Relaxed crystal structures

CsNi2Te3 (P-3m1), relaxed in r2SCAN+rVV10:
{"group": "P-3m1", "cell": {"a": 7.575, "c": 7.33}, "sites": [["Cs", "2d", "1/3", "2/3", 0.3722], ["Ni", "1a", 0, 0, 0], ["Ni", "3e", 0.5, 0, 0], ["Te", "6i", 0.1709, 0.8291, 0.8291]]}

Cd2ZnTe3 (Cmc21), relaxed in r2SCAN+rVV10:
{"group": "Cmc2_1", "cell": {"a": 13.489, "b": 7.789, "c": 7.378}, "sites": [["Cd", "8b", 0.1637, 0.3308, 0], ["Zn", "4a", 0, 0.1605, 0.4987], ["Te", "8b", 0.1584, 0.3246, 0.3824], ["Te", "4a", 0, 0.1501, 0.8574]]}

Cd2ZnTe3 (C2), relaxed in r2SCAN+rVV10:
{"group": "C2", "cell": {"a": 14.178, "b": 6.375, "c": 9.013, "beta": 108.01}, "sites": [["Zn", "4c", 0.1669, 0.75, 0.0788], ["Cd", "4c", -0.0018, 0.2529, 0.2392], ["Cd", "4c", 0.8313, 0.7514, 0.4112], ["Te", "2a", 0, 0.9701, 0], ["Te", "4c", 0.3241, -0.0009, 0.1505], ["Te", "4c", 0.6653, 0.0182, 0.3211], ["Te", "2b", 0, 0.0097, 0.5]]}
